Relaxed structures: Fm-3m ZrC(100) on Fm-3m TaN(100)

8 cells of ZrC(100) on 9 of TaN(100), with [010] along [011]; the film is strained by −1.1% and −1.1% in the plane and +0.6% along its normal. The learned potential PET-MAD placed the film on the substrate, for up to three pairs of terminations. DFT then relaxed up to 6 Å on each side of the interface, with the rest of the substrate held and the rest of the film rigid, and the same atoms of each slab alone.

The interface (40 C, 54 N, 54 Ta and 40 Zr atoms), relaxed in r2SCAN+rVV10:
188
Lattice="9.3095 0 0 0 9.3095 0 0 0 38.4" pbc="T T F"
N 2.826 3.003 7.439
N 5.929 3.003 7.439
N 9.032 3.003 7.439
N 2.826 6.106 7.439
N 5.929 6.106 7.439
N 9.032 6.106 7.439
N 2.826 9.209 7.439
N 5.929 9.209 7.439
N 9.032 9.209 7.439
Ta 1.272 1.448 7.801
Ta 4.376 1.448 7.801
Ta 7.479 1.448 7.801
Ta 1.272 4.551 7.801
Ta 4.376 4.551 7.801
Ta 7.479 4.551 7.801
Ta 1.272 7.654 7.801
Ta 4.376 7.654 7.801
Ta 7.479 7.654 7.801
Ta 2.865 3.025 9.726
Ta 5.969 3.025 9.726
Ta 9.072 3.025 9.726
Ta 2.865 6.128 9.726
Ta 5.969 6.128 9.726
Ta 9.072 6.128 9.726
Ta 2.865 9.231 9.726
Ta 5.969 9.231 9.726
Ta 9.072 9.231 9.726
N 1.314 1.476 9.977
N 4.418 1.476 9.977
N 7.521 1.476 9.977
N 1.314 4.58 9.977
N 4.418 4.58 9.977
N 7.521 4.58 9.977
N 1.314 7.683 9.977
N 4.418 7.683 9.977
N 7.521 7.683 9.977
N 2.802 3.011 11.981
N 5.905 3.011 11.981
N 9.009 3.011 11.981
N 2.802 6.114 11.981
N 5.905 6.114 11.981
N 9.009 6.114 11.981
N 2.802 9.217 11.981
N 5.905 9.217 11.981
N 9.009 9.217 11.981
Ta 1.259 1.462 12.192
Ta 4.362 1.462 12.192
Ta 7.465 1.462 12.192
Ta 1.259 4.565 12.192
Ta 4.362 4.565 12.192
Ta 7.465 4.565 12.192
Ta 1.259 7.668 12.192
Ta 4.362 7.668 12.192
Ta 7.465 7.668 12.192
Ta 0.039 0.17 14.139
Ta 3.095 0.172 14.161
Ta 6.175 0.167 14.188
Ta 0.009 3.268 14.165
Ta 3.084 3.281 14.176
Ta 6.199 3.286 14.151
Ta 6.197 6.341 14.164
Ta 0.013 6.354 14.171
Ta 3.101 6.36 14.164
N 4.636 1.721 14.446
N 7.749 1.709 14.384
N 4.643 7.912 14.418
N 7.745 7.913 14.359
N 1.54 1.718 14.515
N 1.529 4.812 14.455
N 4.635 4.806 14.517
N 7.762 4.805 14.474
N 1.55 7.906 14.47
N 3.065 0.086 16.426
N 6.121 0.092 16.431
N 9.273 0.153 16.409
N 6.189 3.181 16.414
N 6.125 6.318 16.423
Ta 7.64 1.538 16.518
N 3.001 3.275 16.456
N 3.026 6.295 16.481
N 9.258 6.326 16.459
Ta 7.709 7.855 16.5
Ta 4.535 1.707 16.643
N 9.268 3.225 16.588
Ta 4.565 7.819 16.636
Ta 4.563 4.671 16.744
Ta 1.501 4.799 16.746
Ta 7.718 4.784 16.695
Ta 1.425 7.868 16.67
Ta 1.55 1.713 16.761
N 7.739 7.964 18.517
Ta 3.016 0.103 18.645
Ta 0.206 0.264 18.628
N 4.94 1.46 18.633
N 7.709 1.617 18.591
Ta 6.28 3.401 18.611
N 1.261 5.053 18.645
Ta 6.135 6.217 18.637
Ta 3.19 6.46 18.719
N 4.787 8.001 18.72
Ta 9.195 3.161 18.945
N 1.506 7.811 18.915
N 4.432 4.721 19.048
N 7.852 4.867 18.97
N 1.681 1.968 19.073
Ta 6.318 0.051 19.292
Ta 3.572 2.821 19.341
Ta 9.083 6.571 19.29
C 6.331 0.129 21.301
C 8.658 2.492 21.343
C 8.716 7.044 21.308
C 3.952 2.505 21.368
C 1.67 0.127 21.486
C 6.314 4.797 21.516
Zr 4.003 4.862 21.549
C 3.983 7.116 21.472
Zr 3.97 0.137 21.608
Zr 8.68 0.127 21.606
Zr 1.604 2.458 21.559
Zr 6.32 2.493 21.6
Zr 8.63 4.742 21.618
C 1.685 4.784 21.572
Zr 1.726 7.131 21.589
Zr 6.33 7.085 21.621
C 3.99 0.143 23.814
C 8.656 0.133 23.803
C 1.664 2.46 23.848
C 6.319 2.469 23.801
C 3.999 4.792 23.849
C 1.673 7.118 23.844
C 6.331 7.116 23.822
Zr 1.673 0.14 23.894
Zr 6.326 0.134 23.9
Zr 3.981 2.477 23.879
Zr 8.662 2.468 23.906
Zr 1.674 4.784 23.884
Zr 6.312 4.788 23.898
C 8.653 4.785 23.856
Zr 3.99 7.108 23.905
Zr 8.668 7.102 23.896
C 1.67 0.135 26.222
Zr 3.997 0.135 26.222
C 6.325 0.135 26.222
Zr 8.652 0.135 26.222
Zr 1.67 2.462 26.222
C 3.997 2.462 26.222
Zr 6.325 2.462 26.222
C 8.652 2.462 26.222
C 1.67 4.789 26.222
Zr 3.997 4.789 26.222
C 6.325 4.789 26.222
Zr 8.652 4.789 26.222
Zr 1.67 7.117 26.222
C 3.997 7.117 26.222
Zr 6.325 7.117 26.222
C 8.652 7.117 26.222
Zr 1.669 0.136 28.552
C 3.994 0.134 28.59
Zr 6.324 0.136 28.552
C 8.649 0.134 28.59
C 1.667 2.461 28.59
Zr 3.996 2.463 28.552
C 6.322 2.461 28.59
Zr 8.651 2.463 28.552
Zr 1.669 4.791 28.552
C 3.994 4.789 28.59
Zr 6.324 4.791 28.552
C 8.649 4.789 28.59
C 1.667 7.116 28.59
Zr 3.996 7.118 28.552
C 6.322 7.116 28.59
Zr 8.651 7.118 28.552
C 1.671 0.133 30.935
Zr 3.995 0.134 30.858
C 6.325 0.133 30.935
Zr 8.65 0.134 30.858
Zr 1.667 2.461 30.858
C 3.998 2.46 30.935
Zr 6.322 2.461 30.858
C 8.653 2.46 30.935
C 1.671 4.788 30.935
Zr 3.995 4.789 30.858
C 6.325 4.788 30.935
Zr 8.65 4.789 30.858
Zr 1.667 7.116 30.858
C 3.998 7.115 30.935
Zr 6.322 7.116 30.858
C 8.653 7.115 30.935

The strained slab of Fm-3m ZrC(100) alone (40 C and 40 Zr atoms), relaxed in r2SCAN+rVV10:
80
Lattice="9.3095 0 0 0 9.3095 0 0 0 23.04" pbc="T T F"
C 3.818 2.315 6.819
C 8.473 2.315 6.819
C 1.491 4.642 6.819
C 6.146 4.642 6.819
C 3.818 6.97 6.819
C 8.473 6.97 6.819
C 1.491 9.297 6.819
C 6.146 9.297 6.819
Zr 1.49 2.316 6.88
Zr 6.145 2.316 6.88
Zr 3.817 4.643 6.88
Zr 8.472 4.643 6.88
Zr 1.49 6.971 6.88
Zr 6.145 6.971 6.88
Zr 3.817 9.298 6.88
Zr 8.472 9.298 6.88
C 1.49 2.316 9.137
C 6.145 2.316 9.137
C 3.818 4.643 9.137
C 8.473 4.643 9.137
C 1.49 6.971 9.137
C 6.145 6.971 9.137
C 3.818 9.298 9.137
C 8.473 9.298 9.137
Zr 3.818 2.316 9.178
Zr 8.473 2.316 9.178
Zr 1.49 4.643 9.178
Zr 6.145 4.643 9.178
Zr 3.818 6.971 9.178
Zr 8.472 6.971 9.178
Zr 1.49 9.298 9.178
Zr 6.145 9.298 9.178
Zr 1.49 2.316 11.521
C 3.818 2.316 11.521
Zr 6.145 2.316 11.521
C 8.473 2.316 11.521
C 1.49 4.644 11.521
Zr 3.818 4.644 11.521
C 6.145 4.644 11.521
Zr 8.473 4.644 11.521
Zr 1.49 6.971 11.521
C 3.818 6.971 11.521
Zr 6.145 6.971 11.521
C 8.473 6.971 11.521
C 1.49 9.298 11.521
Zr 3.818 9.298 11.521
C 6.145 9.298 11.521
Zr 8.473 9.298 11.521
C 1.487 2.315 13.889
Zr 3.816 2.317 13.851
C 6.142 2.315 13.889
Zr 8.471 2.317 13.851
Zr 1.489 4.645 13.851
C 3.815 4.643 13.889
Zr 6.144 4.645 13.851
C 8.47 4.643 13.889
C 1.487 6.97 13.889
Zr 3.816 6.972 13.851
C 6.142 6.97 13.889
Zr 8.471 6.972 13.851
Zr 1.489 9.3 13.851
C 3.815 9.297 13.889
Zr 6.144 9.3 13.851
C 8.47 9.297 13.889
Zr 1.488 2.315 16.157
C 3.818 2.314 16.234
Zr 6.143 2.315 16.157
C 8.473 2.314 16.234
C 1.491 4.642 16.234
Zr 3.815 4.643 16.157
C 6.145 4.642 16.234
Zr 8.47 4.643 16.157
Zr 1.488 6.97 16.157
C 3.818 6.969 16.234
Zr 6.143 6.97 16.157
C 8.473 6.969 16.234
C 1.491 9.296 16.234
Zr 3.815 9.297 16.157
C 6.145 9.296 16.234
Zr 8.47 9.297 16.157
